Relaxed structures: P63/mmc Ti2GaN(0001) on I-42d MgSiAs2(100)

8 cells of Ti2GaN(0001) on 1 of MgSiAs2(100), with [11-20] along [010]; the film is strained by +2.9% and −1.4% in the plane and −0.4% along its normal. The learned potential PET-MAD placed the film on the substrate, for up to three pairs of terminations. DFT then relaxed up to 6 Å on each side of the interface, with the rest of the substrate held and the rest of the film rigid, and the same atoms of each slab alone.

The interface (32 As, 16 Ga, 16 Mg, 16 N, 16 Si and 32 Ti atoms), relaxed in r2SCAN+rVV10:
128
Lattice="5.9008 0 0 0 10.6697 0 0 0 50.4" pbc="T T F"
Si 5.177 6.379 7.564
As 2.056 1.557 9.047
As 5.108 4.639 9.056
Mg 0.408 10.383 9.165
As 0.957 6.448 9.274
As 4.189 9.03 9.349
Si 2.952 0.053 10.6
Mg 0.185 2.61 10.596
Mg 3.007 5.276 10.597
Si 5.774 7.956 10.787
As 1.447 9.343 11.903
As 4.251 1.348 12.123
As 4.557 6.618 12.238
As 1.49 4.01 12.359
Mg 0 0 13.633
Si 2.95 2.667 13.633
Si 0 5.335 13.633
Mg 2.95 8.002 13.633
As 4.426 4.001 14.896
As 1.688 1.334 15.108
As 1.262 6.669 15.108
As 4.426 9.336 15.321
Si 2.95 0 16.584
Mg 0 2.667 16.584
Mg 2.95 5.335 16.584
Si 0 8.002 16.584
As 1.475 9.336 17.846
As 4.213 1.334 18.059
As 4.638 6.669 18.059
As 1.475 4.001 18.272
Mg 0 0 19.534
Si 2.95 2.667 19.534
Si 0 5.335 19.534
Mg 2.95 8.002 19.534
As 4.426 4.001 20.797
As 1.688 1.334 21.009
As 1.262 6.669 21.009
As 4.426 9.336 21.222
Si 2.95 0 22.485
Mg 0 2.667 22.485
Mg 2.95 5.335 22.485
Si 0 8.002 22.485
As 1.475 9.336 23.747
As 4.213 1.334 23.96
As 4.638 6.669 23.96
As 1.475 4.001 24.172
Mg 0 0 25.435
Si 2.95 2.667 25.435
Si 0 5.335 25.435
Mg 2.95 8.002 25.435
As 4.342 4.126 26.621
As 1.261 6.609 26.909
As 4.358 9.389 27.048
As 1.909 1.233 27.11
Mg 5.894 2.68 27.983
Si 5.653 7.874 28.134
Mg 2.81 5.274 28.401
Mg 3.433 9.5 29.372
Si 2.341 1.336 29.757
As 5.09 1.087 29.873
Si 3.617 3.312 29.897
As 4.299 6.864 29.886
As 0.944 8.876 29.903
As 0.941 4.114 29.995
Ti 0.838 0.171 31.72
Ti 3.692 5.403 31.84
Ti 2.355 8.13 31.844
Ti 3.763 0.196 31.897
Ti 2.218 2.814 31.949
Ti 5.216 2.839 31.902
Ti 0.764 5.52 31.939
Ti 5.232 8.192 31.862
N 0.779 1.906 33.042
N 5.206 4.619 33.039
N 0.812 7.304 33.008
N 3.764 7.252 33.031
N 2.282 9.922 32.99
N 5.244 9.961 33.004
N 3.741 1.923 33.057
N 2.238 4.597 33.069
Ti 0.816 9.054 34.13
Ti 2.26 1.018 34.173
Ti 5.232 1.021 34.161
Ti 0.77 3.71 34.196
Ti 3.737 3.709 34.189
Ti 2.279 6.395 34.175
Ti 5.221 6.391 34.171
Ti 3.764 9.039 34.159
Ga 0.795 0.132 36.316
Ga 3.746 0.132 36.316
Ga 2.27 2.8 36.316
Ga 5.221 2.8 36.316
Ga 0.795 5.467 36.316
Ga 3.746 5.467 36.316
Ga 2.27 8.135 36.316
Ga 5.221 8.135 36.316
Ti 2.272 1.035 38.445
Ti 5.222 1.035 38.445
Ti 0.797 3.703 38.445
Ti 3.747 3.703 38.445
Ti 2.272 6.37 38.445
Ti 5.222 6.37 38.445
Ti 0.797 9.037 38.445
Ti 3.747 9.037 38.445
N 0.798 1.926 39.59
N 3.748 1.926 39.59
N 2.273 4.594 39.59
N 5.223 4.594 39.59
N 0.798 7.261 39.59
N 3.748 7.261 39.59
N 2.273 9.929 39.59
N 5.223 9.929 39.59
Ti 0.8 0.153 40.735
Ti 3.751 0.153 40.735
Ti 2.276 2.821 40.735
Ti 5.226 2.821 40.735
Ti 0.8 5.488 40.735
Ti 3.751 5.488 40.735
Ti 2.276 8.156 40.735
Ti 5.226 8.156 40.735
Ga 2.281 1.056 42.887
Ga 5.232 1.056 42.887
Ga 0.806 3.723 42.887
Ga 3.756 3.723 42.887
Ga 2.281 6.39 42.887
Ga 5.232 6.39 42.887
Ga 0.806 9.058 42.887
Ga 3.756 9.058 42.887

The slab of I-42d MgSiAs2(100) alone (32 As, 16 Mg and 16 Si atoms), relaxed in r2SCAN+rVV10:
64
Lattice="5.9008 0 0 0 10.6697 0 0 0 36" pbc="T T F"
Si 5.177 6.379 6.555
As 2.056 1.557 8.038
As 5.108 4.639 8.047
Mg 0.408 10.383 8.155
As 0.957 6.448 8.264
As 4.189 9.03 8.339
Si 2.952 0.053 9.59
Mg 0.185 2.61 9.587
Mg 3.007 5.276 9.587
Si 5.774 7.956 9.777
As 1.447 9.343 10.894
As 4.251 1.348 11.113
As 4.557 6.618 11.229
As 1.49 4.01 11.35
Mg 0 0 12.624
Si 2.95 2.667 12.624
Si 0 5.335 12.624
Mg 2.95 8.002 12.624
As 4.426 4.001 13.886
As 1.688 1.334 14.099
As 1.262 6.669 14.099
As 4.426 9.336 14.312
Si 2.95 0 15.574
Mg 0 2.667 15.574
Mg 2.95 5.335 15.574
Si 0 8.002 15.574
As 1.475 9.336 16.837
As 4.213 1.334 17.049
As 4.638 6.669 17.049
As 1.475 4.001 17.262
Mg 0 0 18.525
Si 2.95 2.667 18.525
Si 0 5.335 18.525
Mg 2.95 8.002 18.525
As 4.426 4.001 19.787
As 1.688 1.334 20
As 1.262 6.669 20
As 4.426 9.336 20.213
Si 2.95 0 21.475
Mg 0 2.667 21.475
Mg 2.95 5.335 21.475
Si 0 8.002 21.475
As 1.475 9.336 22.738
As 4.213 1.334 22.95
As 4.638 6.669 22.95
As 1.475 4.001 23.163
Mg 0 0 24.425
Si 2.95 2.667 24.425
Si 0 5.335 24.425
Mg 2.95 8.002 24.425
As 4.393 4.021 25.704
As 1.294 6.622 25.912
As 1.757 1.352 25.995
As 4.528 9.188 25.971
Si 3.006 10.412 27.2
Si 5.856 7.859 27.421
Mg 5.686 2.641 27.481
Mg 2.965 5.394 27.554
Si 2.43 2.24 28.452
As 1.271 9.528 28.539
As 4.206 0.885 28.91
As 4.832 6.569 29.045
As 1.305 3.939 29.204
Mg 3.451 8.604 29.49

The strained slab of P63/mmc Ti2GaN(0001) alone (16 Ga, 16 N and 32 Ti atoms), relaxed in r2SCAN+rVV10:
64
Lattice="5.9008 0 0 0 10.6697 0 0 0 24" pbc="T T F"
Ti 0.827 0.149 6.502
Ti 3.777 0.149 6.502
Ti 2.302 2.817 6.502
Ti 5.252 2.817 6.502
Ti 0.827 5.484 6.502
Ti 3.777 5.484 6.502
Ti 2.302 8.151 6.502
Ti 5.252 8.151 6.502
N 0.827 1.928 7.618
N 3.777 1.928 7.618
N 2.302 4.596 7.618
N 5.253 4.596 7.618
N 0.827 7.263 7.618
N 3.777 7.263 7.618
N 2.302 9.93 7.618
N 5.253 9.93 7.618
Ti 2.302 1.038 8.759
Ti 5.253 1.038 8.759
Ti 0.827 3.706 8.759
Ti 3.777 3.706 8.759
Ti 2.302 6.373 8.759
Ti 5.253 6.373 8.759
Ti 0.827 9.041 8.759
Ti 3.777 9.041 8.759
Ga 0.828 0.132 10.911
Ga 3.779 0.132 10.911
Ga 2.304 2.799 10.911
Ga 5.254 2.799 10.911
Ga 0.828 5.466 10.911
Ga 3.779 5.466 10.911
Ga 2.304 8.134 10.911
Ga 5.254 8.134 10.911
Ti 2.305 1.034 13.04
Ti 5.256 1.034 13.04
Ti 0.83 3.702 13.04
Ti 3.78 3.702 13.04
Ti 2.305 6.369 13.04
Ti 5.256 6.369 13.04
Ti 0.83 9.037 13.04
Ti 3.78 9.037 13.04
N 0.831 1.926 14.186
N 3.781 1.926 14.186
N 2.306 4.593 14.186
N 5.257 4.593 14.186
N 0.831 7.26 14.186
N 3.781 7.26 14.186
N 2.306 9.928 14.186
N 5.257 9.928 14.186
Ti 0.834 0.153 15.331
Ti 3.784 0.153 15.331
Ti 2.309 2.82 15.331
Ti 5.259 2.82 15.331
Ti 0.834 5.488 15.331
Ti 3.784 5.488 15.331
Ti 2.309 8.155 15.331
Ti 5.259 8.155 15.331
Ga 2.314 1.055 17.483
Ga 5.265 1.055 17.483
Ga 0.839 3.722 17.483
Ga 3.79 3.722 17.483
Ga 2.314 6.39 17.483
Ga 5.265 6.39 17.483
Ga 0.839 9.057 17.483
Ga 3.79 9.057 17.483

The interface (32 As, 16 Ga, 16 Mg, 16 N, 16 Si and 32 Ti atoms), relaxed in r2SCAN+rVV10:
128
Lattice="5.9008 0 0 0 10.6697 0 0 0 50.4" pbc="T T F"
As 1.778 7.578 7.412
As 3.775 9.164 7.666
Si 2.552 0.045 9.036
Si 5.88 8.213 8.98
Mg 2.563 5.86 9.172
Mg 0.601 1.802 9.354
As 4.123 1.326 10.324
As 4.724 6.591 10.321
As 1.255 9.426 10.544
As 1.462 3.968 10.61
Si 2.983 2.676 11.897
Si 5.893 5.321 11.915
Mg 2.996 7.977 11.901
Mg 5.717 0.164 12.067
As 4.426 4.001 13.19
As 1.688 1.334 13.402
As 1.262 6.669 13.402
As 4.426 9.336 13.615
Si 2.95 0 14.878
Mg 0 2.667 14.878
Mg 2.95 5.335 14.878
Si 0 8.002 14.878
As 1.475 9.336 16.14
As 4.213 1.334 16.353
As 4.638 6.669 16.353
As 1.475 4.001 16.565
Mg 0 0 17.828
Si 2.95 2.667 17.828
Si 0 5.335 17.828
Mg 2.95 8.002 17.828
As 4.426 4.001 19.09
As 1.688 1.334 19.303
As 1.262 6.669 19.303
As 4.426 9.336 19.516
Si 2.95 0 20.778
Mg 0 2.667 20.778
Mg 2.95 5.335 20.778
Si 0 8.002 20.778
As 1.475 9.336 22.041
As 4.213 1.334 22.254
As 4.638 6.669 22.254
As 1.475 4.001 22.466
Mg 0 0 23.729
Si 2.95 2.667 23.729
Si 0 5.335 23.729
Mg 2.95 8.002 23.729
As 4.426 4.001 24.991
As 1.688 1.334 25.204
As 1.262 6.669 25.204
As 4.421 9.333 25.372
Si 2.963 0.024 26.616
Si 0.021 8.025 26.598
Mg 3.163 5.512 26.707
Mg 5.897 2.691 26.839
As 1.502 9.323 27.774
As 4.13 1.194 28.263
As 1.663 4.194 28.324
As 4.918 6.827 28.377
Mg 5.252 9.594 29.309
Mg 2.75 7.877 29.49
Si 2.74 2.599 29.739
Si 0.864 5.951 29.87
As 0.885 0.894 30.196
As 4.827 3.958 30.152
Ti 4.721 7.361 31.949
Ti 4.794 2.026 32.002
Ti 3.232 4.617 32.033
Ti 1.764 7.236 32.032
Ti 3.264 9.981 32.025
Ti 0.31 4.641 32.1
Ti 0.353 10.012 32.094
Ti 1.849 1.989 32.174
N 0.311 8.177 33.144
N 1.818 0.206 33.25
N 4.762 0.205 33.157
N 0.326 2.867 33.213
N 3.324 2.904 33.227
N 1.785 5.556 33.235
N 4.73 5.557 33.156
N 3.277 8.21 33.155
Ti 3.316 1.091 34.345
Ti 3.279 6.449 34.312
Ti 0.298 6.452 34.332
Ti 1.805 9.083 34.314
Ti 4.754 9.091 34.307
Ti 0.321 1.101 34.355
Ti 1.81 3.786 34.362
Ti 4.758 3.783 34.35
Ga 1.804 2.014 36.48
Ga 4.755 2.014 36.48
Ga 0.329 4.682 36.48
Ga 3.279 4.682 36.48
Ga 1.804 7.349 36.48
Ga 4.755 7.349 36.48
Ga 0.329 10.017 36.48
Ga 3.279 10.017 36.48
Ti 0.331 1.112 38.61
Ti 3.281 1.112 38.61
Ti 1.806 3.779 38.61
Ti 4.756 3.779 38.61
Ti 0.331 6.447 38.61
Ti 3.281 6.447 38.61
Ti 1.806 9.114 38.61
Ti 4.756 9.114 38.61
N 1.807 0.22 39.755
N 4.757 0.22 39.755
N 0.332 2.888 39.755
N 3.282 2.888 39.755
N 1.807 5.555 39.755
N 4.757 5.555 39.755
N 0.332 8.223 39.755
N 3.282 8.223 39.755
Ti 1.81 1.993 40.9
Ti 4.76 1.993 40.9
Ti 0.334 4.661 40.9
Ti 3.285 4.661 40.9
Ti 1.81 7.328 40.9
Ti 4.76 7.328 40.9
Ti 0.334 9.996 40.9
Ti 3.285 9.996 40.9
Ga 0.34 1.091 43.051
Ga 3.29 1.091 43.051
Ga 1.815 3.759 43.051
Ga 4.766 3.759 43.051
Ga 0.34 6.426 43.051
Ga 3.29 6.426 43.051
Ga 1.815 9.094 43.051
Ga 4.766 9.094 43.051

The slab of I-42d MgSiAs2(100) alone (32 As, 16 Mg and 16 Si atoms), relaxed in r2SCAN+rVV10:
64
Lattice="5.9008 0 0 0 10.6697 0 0 0 38.4" pbc="T T F"
As 1.778 7.578 7.305
As 3.775 9.164 7.559
Si 2.552 0.045 8.928
Si 5.88 8.213 8.873
Mg 2.563 5.86 9.066
Mg 0.601 1.802 9.247
As 4.123 1.326 10.217
As 4.724 6.591 10.214
As 1.255 9.426 10.438
As 1.462 3.968 10.503
Si 2.983 2.676 11.79
Si 5.893 5.321 11.808
Mg 2.996 7.977 11.794
Mg 5.717 0.164 11.96
As 4.426 4.001 13.083
As 1.688 1.334 13.295
As 1.262 6.669 13.295
As 4.426 9.336 13.508
Si 2.95 0 14.77
Mg 0 2.667 14.77
Mg 2.95 5.335 14.77
Si 0 8.002 14.77
As 1.475 9.336 16.033
As 4.213 1.334 16.246
As 4.638 6.669 16.246
As 1.475 4.001 16.459
Mg 0 0 17.721
Si 2.95 2.667 17.721
Si 0 5.335 17.721
Mg 2.95 8.002 17.721
As 4.426 4.001 18.983
As 1.688 1.334 19.196
As 1.262 6.669 19.196
As 4.426 9.336 19.409
Si 2.95 0 20.671
Mg 0 2.667 20.671
Mg 2.95 5.335 20.671
Si 0 8.002 20.671
As 1.475 9.336 21.934
As 4.213 1.334 22.146
As 4.638 6.669 22.146
As 1.475 4.001 22.359
Mg 0 0 23.622
Si 2.95 2.667 23.622
Si 0 5.335 23.622
Mg 2.95 8.002 23.622
As 4.426 4.001 24.884
As 1.688 1.334 25.097
As 1.262 6.669 25.097
As 4.428 9.331 25.305
Mg 3.14 5.503 26.448
Mg 5.857 2.65 26.601
Si 5.867 8.02 26.602
Si 2.965 10.642 26.582
As 1.666 4.096 27.941
As 1.497 9.298 27.893
As 4.134 1.267 28.155
As 4.722 6.684 28.166
Mg 2.387 7.176 29.216
Mg 0.374 0.511 29.33
Si 2.956 2.874 29.481
Si 0.42 5.424 29.453
As 5.081 3.816 30.795
As 1.173 2.254 31.061
